Relaxed surfaces of FePd3Cd (Cmmm)

Miller indices refer to the conventional cell with roughly a = 4.1 Å, b = 18.9 Å, c = 3.9 Å. A slab's termination, or an adsorbate's site, needn't be the most stable one. Unless it was free, the lattice is the bulk crystal's, which may come from another functional.

A (010) slab (2 Cd, 2 Fe and 6 Pd atoms, net moment 7.8 μB), relaxed in r2SCAN:
10
Lattice="3.8657 0 0 0 4.0336 0 0 0 22.121" pbc="T T F"
Cd 0 2.017 7.162
Pd 1.933 0 7.327
Pd 0 0 9.321
Pd 1.933 2.017 9.313
Fe 1.933 0 11.061
Fe 0 2.017 11.061
Pd 0 0 12.8
Pd 1.933 2.017 12.808
Pd 1.933 0 14.794
Cd 0 2.017 14.959

A (010) slab with H added as an adsorbate (8 Cd, 8 Fe, 1 H and 24 Pd atoms, net moment 31.2 μB), relaxed in r2SCAN with the first 24 atoms held:
41
Lattice="0 8.0672 0 -7.7313 -4.0336 0 0 0 22.121" pbc="T T F"
Cd -3.866 -2.017 5.912
Cd -3.866 2.017 5.912
Cd 0 2.017 5.912
Cd 0 6.05 5.912
Pd -5.798 0 6.077
Pd -1.933 0 6.077
Pd -5.798 4.034 6.077
Pd -1.933 4.034 6.077
Pd -5.798 -2.017 8.063
Pd -3.866 0 8.071
Pd 0 0 8.071
Pd -5.798 2.017 8.063
Pd -1.933 2.017 8.063
Pd -3.866 4.034 8.071
Pd 0 4.034 8.071
Pd -1.933 6.05 8.063
Fe -3.866 -2.017 9.811
Fe -5.798 0 9.811
Fe -1.933 0 9.811
Fe -3.866 2.017 9.811
Fe 0 2.017 9.811
Fe -5.798 4.034 9.811
Fe -1.933 4.034 9.811
Fe 0 6.05 9.811
Pd -3.866 0 11.548
Pd -3.866 4.034 11.484
Pd -5.8 -2.01 11.558
Pd -5.8 2.01 11.558
Pd -1.931 2.01 11.558
Pd -7.693 4.034 11.587
Pd -0.038 4.034 11.587
Pd -1.931 6.057 11.558
Pd -5.86 0 13.547
Pd -1.872 0 13.547
Pd -5.597 4.034 13.603
Pd -2.134 4.034 13.603
Cd -3.866 -1.848 13.736
Cd -3.866 1.848 13.736
Cd 0 2.017 13.693
Cd 0 6.05 13.693
H -3.866 4.034 14.168

A (010) slab with H added as an adsorbate (8 Cd, 8 Fe, 1 H and 24 Pd atoms, net moment 31.1 μB), relaxed in r2SCAN with the first 24 atoms held:
41
Lattice="0 8.0672 0 -7.7313 -4.0336 0 0 0 22.121" pbc="T T F"
Cd -3.866 -2.017 5.912
Cd -3.866 2.017 5.912
Cd 0 2.017 5.912
Cd 0 6.05 5.912
Pd -5.798 0 6.077
Pd -1.933 0 6.077
Pd -5.798 4.034 6.077
Pd -1.933 4.034 6.077
Pd -5.798 -2.017 8.063
Pd -3.866 0 8.071
Pd 0 0 8.071
Pd -5.798 2.017 8.063
Pd -1.933 2.017 8.063
Pd -3.866 4.034 8.071
Pd 0 4.034 8.071
Pd -1.933 6.05 8.063
Fe -3.866 -2.017 9.811
Fe -5.798 0 9.811
Fe -1.933 0 9.811
Fe -3.866 2.017 9.811
Fe 0 2.017 9.811
Fe -5.798 4.034 9.811
Fe -1.933 4.034 9.811
Fe 0 6.05 9.811
Pd -5.798 -2.017 11.501
Pd -1.942 2.017 11.548
Pd -1.924 6.05 11.548
Pd -7.723 -0.003 11.55
Pd -3.874 -0.003 11.55
Pd -5.798 2.017 11.626
Pd -7.723 4.037 11.55
Pd -3.874 4.037 11.55
Pd -1.933 0 13.536
Pd -1.933 4.034 13.536
Pd -5.798 -0.22 13.616
Pd -5.798 4.253 13.616
Cd -7.689 2.017 13.686
Cd -3.908 2.017 13.686
Cd -0.168 2.017 13.747
Cd -3.698 6.05 13.747
H -5.798 -2.017 14.153

A (010) slab with O added as an adsorbate (8 Cd, 8 Fe, 1 O and 24 Pd atoms, net moment 30.6 μB), relaxed in r2SCAN with the first 24 atoms held:
41
Lattice="0 8.0672 0 -7.7313 -4.0336 0 0 0 22.121" pbc="T T F"
Cd -3.866 -2.017 5.912
Cd -3.866 2.017 5.912
Cd 0 2.017 5.912
Cd 0 6.05 5.912
Pd -5.798 0 6.077
Pd -1.933 0 6.077
Pd -5.798 4.034 6.077
Pd -1.933 4.034 6.077
Pd -5.798 -2.017 8.063
Pd -3.866 0 8.071
Pd 0 0 8.071
Pd -5.798 2.017 8.063
Pd -1.933 2.017 8.063
Pd -3.866 4.034 8.071
Pd 0 4.034 8.071
Pd -1.933 6.05 8.063
Fe -3.866 -2.017 9.811
Fe -5.798 0 9.811
Fe -1.933 0 9.811
Fe -3.866 2.017 9.811
Fe 0 2.017 9.811
Fe -5.798 4.034 9.811
Fe -1.933 4.034 9.811
Fe 0 6.05 9.811
Pd -5.799 -2.022 11.547
Pd -5.799 2.022 11.547
Pd -1.933 2.022 11.547
Pd -3.866 4.034 11.512
Pd -1.933 6.045 11.547
Pd -3.866 0 11.561
Pd -7.718 4.034 11.557
Pd -0.014 4.034 11.557
Pd -5.841 0 13.535
Pd -1.89 0 13.535
Pd -5.834 4.034 13.578
Pd -1.897 4.034 13.578
Cd -3.866 -1.906 13.737
Cd -3.866 1.906 13.737
Cd 0 2.017 13.693
Cd 0 6.05 13.693
O -3.866 4.034 14.461

A (010) slab with O added as an adsorbate (8 Cd, 8 Fe, 1 O and 24 Pd atoms, net moment 30.8 μB), relaxed in r2SCAN with the first 24 atoms held:
41
Lattice="0 8.0672 0 -7.7313 -4.0336 0 0 0 22.121" pbc="T T F"
Cd -3.866 -2.017 5.912
Cd -3.866 2.017 5.912
Cd 0 2.017 5.912
Cd 0 6.05 5.912
Pd -5.798 0 6.077
Pd -1.933 0 6.077
Pd -5.798 4.034 6.077
Pd -1.933 4.034 6.077
Pd -5.798 -2.017 8.063
Pd -3.866 0 8.071
Pd 0 0 8.071
Pd -5.798 2.017 8.063
Pd -1.933 2.017 8.063
Pd -3.866 4.034 8.071
Pd 0 4.034 8.071
Pd -1.933 6.05 8.063
Fe -3.866 -2.017 9.811
Fe -5.798 0 9.811
Fe -1.933 0 9.811
Fe -3.866 2.017 9.811
Fe 0 2.017 9.811
Fe -5.798 4.034 9.811
Fe -1.933 4.034 9.811
Fe 0 6.05 9.811
Pd -3.852 -0.002 11.536
Pd -0.013 -0.002 11.536
Pd -3.853 4.035 11.535
Pd -0.013 4.035 11.535
Pd -1.933 6.05 11.514
Pd -5.797 -2.017 11.551
Pd -5.8 2.017 11.551
Pd -1.933 2.017 11.61
Pd -5.798 0 13.527
Pd -5.799 4.033 13.527
Pd -1.933 0.016 13.585
Pd -1.933 4.017 13.585
Cd -7.725 -2.017 13.699
Cd -3.991 -2.018 13.742
Cd -7.606 2.016 13.742
Cd -3.872 2.017 13.699
O -1.933 6.05 14.472
